Relaxed crystal structures

CdZnSe2 (P-4m2), relaxed in HSEsol:
{"group": "P-4m2", "cell": {"a": 4.117, "c": 5.899}, "sites": [["Cd", "1a", 0, 0, 0], ["Zn", "1c", 0.5, 0.5, 0.5], ["Se", "2g", 0, 0.5, 0.2723]]}

PbCd16Zn15Se32 (I-4m2), relaxed in HSEsol:
{"group": "I-4m2", "cell": {"a": 16.585, "c": 11.826}, "sites": [["Pb", "2a", 0, 0, 0], ["Cd", "8h", 0.1255, 0.6255, 0.25], ["Cd", "8h", 0.3753, 0.8753, 0.25], ["Cd", "16j", 0.1278, 0.1282, 0.2581], ["Zn", "2b", 0, 0, 0.5], ["Zn", "4f", 0, 0.5, 0.0024], ["Zn", "8g", 0.2471, 0.2471, 0], ["Zn", "8i", 0.2516, 0, 0.5006], ["Zn", "8i", 0.2564, 0, 0.0001], ["Se", "8i", 0.1255, 0, 0.6121], ["Se", "8i", 0.145, 0, 0.1337], ["Se", "8i", 0.3753, 0, 0.6158], ["Se", "8i", 0.3788, 0, 0.1141], ["Se", "16j", 0.1237, 0.2489, 0.1155], ["Se", "16j", 0.1268, 0.2534, 0.6092]]}

PbCd16Zn15Se32 (I-4m2), relaxed in HSE06:
{"group": "I-4m2", "cell": {"a": 16.78, "c": 11.993}, "sites": [["Pb", "2a", 0, 0, 0], ["Cd", "8h", 0.1255, 0.6255, 0.25], ["Cd", "8h", 0.3753, 0.8753, 0.25], ["Cd", "16j", 0.128, 0.1282, 0.258], ["Zn", "2b", 0, 0, 0.5], ["Zn", "4f", 0, 0.5, 0.0022], ["Zn", "8g", 0.2472, 0.2472, 0], ["Zn", "8i", 0.2516, 0, 0.501], ["Zn", "8i", 0.2563, 0, 0.0005], ["Se", "8i", 0.1254, 0, 0.6125], ["Se", "8i", 0.1446, 0, 0.1336], ["Se", "8i", 0.3753, 0, 0.6159], ["Se", "8i", 0.3788, 0, 0.1142], ["Se", "16j", 0.1237, 0.2489, 0.1156], ["Se", "16j", 0.1267, 0.2534, 0.6094]]}

Cd16Zn16TeSe31 (Imm2), relaxed in HSEsol:
{"group": "Imm2", "cell": {"a": 16.503, "b": 16.518, "c": 11.816}, "sites": [["Cd", "4c", 0.1249, 0, 0], ["Cd", "4c", 0.1315, 0, 0.4924], ["Cd", "4c", 0.375, 0, 0.9994], ["Cd", "4c", 0.3759, 0, 0.5002], ["Cd", "8e", 0.1246, 0.2495, 0.4992], ["Cd", "8e", 0.1258, 0.2516, 0.0019], ["Zn", "4d", 0, 0.125, 0.2487], ["Zn", "4d", 0, 0.1318, 0.7562], ["Zn", "4d", 0, 0.3751, 0.2506], ["Zn", "4d", 0, 0.3764, 0.7501], ["Zn", "8e", 0.2488, 0.3745, 0.7482], ["Zn", "8e", 0.2497, 0.1249, 0.7506], ["Te", "2a", 0, 0, 0.6348], ["Se", "2a", 0, 0, 0.1359], ["Se", "2b", 0, 0.5, 0.1371], ["Se", "2b", 0, 0.5, 0.6353], ["Se", "4c", 0.2503, 0, 0.1357], ["Se", "4c", 0.2516, 0, 0.6368], ["Se", "4d", 0, 0.2506, 0.1363], ["Se", "4d", 0, 0.2526, 0.636], ["Se", "8e", 0.125, 0.3749, 0.3639], ["Se", "8e", 0.1249, 0.3754, 0.8639], ["Se", "8e", 0.126, 0.1263, 0.3605], ["Se", "8e", 0.1259, 0.1264, 0.8669], ["Se", "8e", 0.2488, 0.249, 0.6362]]}

HgCd15Zn16Se32 (I-4m2), relaxed in HSEsol:
{"group": "I-4m2", "cell": {"a": 16.476, "c": 11.792}, "sites": [["Hg", "2a", 0, 0, 0], ["Cd", "2b", 0, 0, 0.5], ["Cd", "4f", 0, 0.5, 0.0001], ["Cd", "8g", 0.2499, 0.2499, 0], ["Cd", "8i", 0.2499, 0, 0.0002], ["Cd", "8i", 0.2502, 0, 0.5001], ["Zn", "8h", 0.125, 0.625, 0.25], ["Zn", "8h", 0.375, 0.875, 0.25], ["Zn", "16j", 0.1249, 0.1252, 0.7497], ["Se", "8i", 0.1251, 0, 0.3641], ["Se", "8i", 0.1255, 0, 0.8629], ["Se", "8i", 0.3751, 0, 0.3638], ["Se", "8i", 0.3749, 0, 0.8639], ["Se", "16j", 0.1251, 0.2501, 0.3639], ["Se", "16j", 0.125, 0.25, 0.8638]]}

Cd16Zn16Se31S (Imm2), relaxed in HSEsol:
{"group": "Imm2", "cell": {"a": 16.452, "b": 16.462, "c": 11.77}, "sites": [["Cd", "4d", 0, 0.1255, 0], ["Cd", "4d", 0, 0.125, 0.4994], ["Cd", "4d", 0, 0.3749, 0.4999], ["Cd", "4d", 0, 0.3789, 0.9953], ["Cd", "8e", 0.2491, 0.3755, 0.5008], ["Cd", "8e", 0.2497, 0.1251, 0.4993], ["Zn", "4c", 0.1251, 0, 0.7501], ["Zn", "4c", 0.126, 0, 0.25], ["Zn", "4c", 0.3751, 0, 0.7491], ["Zn", "4c", 0.3799, 0, 0.2538], ["Zn", "8e", 0.1251, 0.2499, 0.7502], ["Zn", "8e", 0.1247, 0.2507, 0.2487], ["Se", "2a", 0, 0, 0.363], ["Se", "2a", 0, 0, 0.8641], ["Se", "2b", 0, 0.5, 0.3635], ["Se", "4c", 0.2504, 0, 0.8636], ["Se", "4c", 0.2518, 0, 0.3632], ["Se", "4d", 0, 0.2502, 0.3632], ["Se", "4d", 0, 0.251, 0.8641], ["Se", "8e", 0.1242, 0.3756, 0.134], ["Se", "8e", 0.1242, 0.3756, 0.6379], ["Se", "8e", 0.1252, 0.1251, 0.1361], ["Se", "8e", 0.125, 0.125, 0.6361], ["Se", "8e", 0.2494, 0.2507, 0.3636], ["S", "2b", 0, 0.5, 0.8632]]}

SrCd15Zn16Se32 (I-4m2), relaxed in HSEsol:
{"group": "I-4m2", "cell": {"a": 16.52, "c": 11.865}, "sites": [["Sr", "2a", 0, 0, 0], ["Cd", "2b", 0, 0, 0.5], ["Cd", "4f", 0, 0.5, 0.0011], ["Cd", "8g", 0.2467, 0.2467, 0], ["Cd", "8i", 0.2508, 0, 0.4999], ["Cd", "8i", 0.2525, 0, 0.0004], ["Zn", "8h", 0.1249, 0.6249, 0.25], ["Zn", "8h", 0.3753, 0.8753, 0.25], ["Zn", "16j", 0.1265, 0.1277, 0.7429], ["Se", "8i", 0.1253, 0, 0.6345], ["Se", "8i", 0.1368, 0, 0.1509], ["Se", "8i", 0.3752, 0, 0.6367], ["Se", "8i", 0.3766, 0, 0.1363], ["Se", "16j", 0.1237, 0.249, 0.1382], ["Se", "16j", 0.1269, 0.2529, 0.6317]]}

CaCd15Zn16Se32 (I-4m2), relaxed in HSEsol:
{"group": "I-4m2", "cell": {"a": 16.494, "c": 11.843}, "sites": [["Ca", "2a", 0, 0, 0], ["Cd", "2b", 0, 0, 0.5], ["Cd", "4f", 0, 0.5, 0.0006], ["Cd", "8g", 0.248, 0.248, 0], ["Cd", "8i", 0.2504, 0, 0.5], ["Cd", "8i", 0.2512, 0, 0.0006], ["Zn", "8h", 0.1249, 0.6249, 0.25], ["Zn", "8h", 0.3752, 0.8752, 0.25], ["Zn", "16j", 0.1258, 0.1268, 0.7456], ["Se", "8i", 0.1252, 0, 0.6352], ["Se", "8i", 0.1311, 0, 0.1447], ["Se", "8i", 0.3751, 0, 0.6365], ["Se", "8i", 0.3758, 0, 0.1362], ["Se", "16j", 0.1242, 0.2494, 0.1374], ["Se", "16j", 0.1262, 0.2518, 0.6335]]}

MgCd15Zn16Se32 (I-4m2), relaxed in HSEsol:
{"group": "I-4m2", "cell": {"a": 16.462, "c": 11.785}, "sites": [["Mg", "2a", 0, 0, 0], ["Cd", "2b", 0, 0, 0.5], ["Cd", "4f", 0, 0.5, 0.0001], ["Cd", "8g", 0.2504, 0.2504, 0], ["Cd", "8i", 0.2493, 0, 0.9994], ["Cd", "8i", 0.2498, 0, 0.4999], ["Zn", "8h", 0.1251, 0.6251, 0.25], ["Zn", "8h", 0.3749, 0.8749, 0.25], ["Zn", "16j", 0.1245, 0.1248, 0.2489], ["Se", "8i", 0.1222, 0, 0.8665], ["Se", "8i", 0.1249, 0, 0.3634], ["Se", "8i", 0.3749, 0, 0.3638], ["Se", "8i", 0.3747, 0, 0.8638], ["Se", "16j", 0.1248, 0.2496, 0.3632], ["Se", "16j", 0.1251, 0.25, 0.864]]}
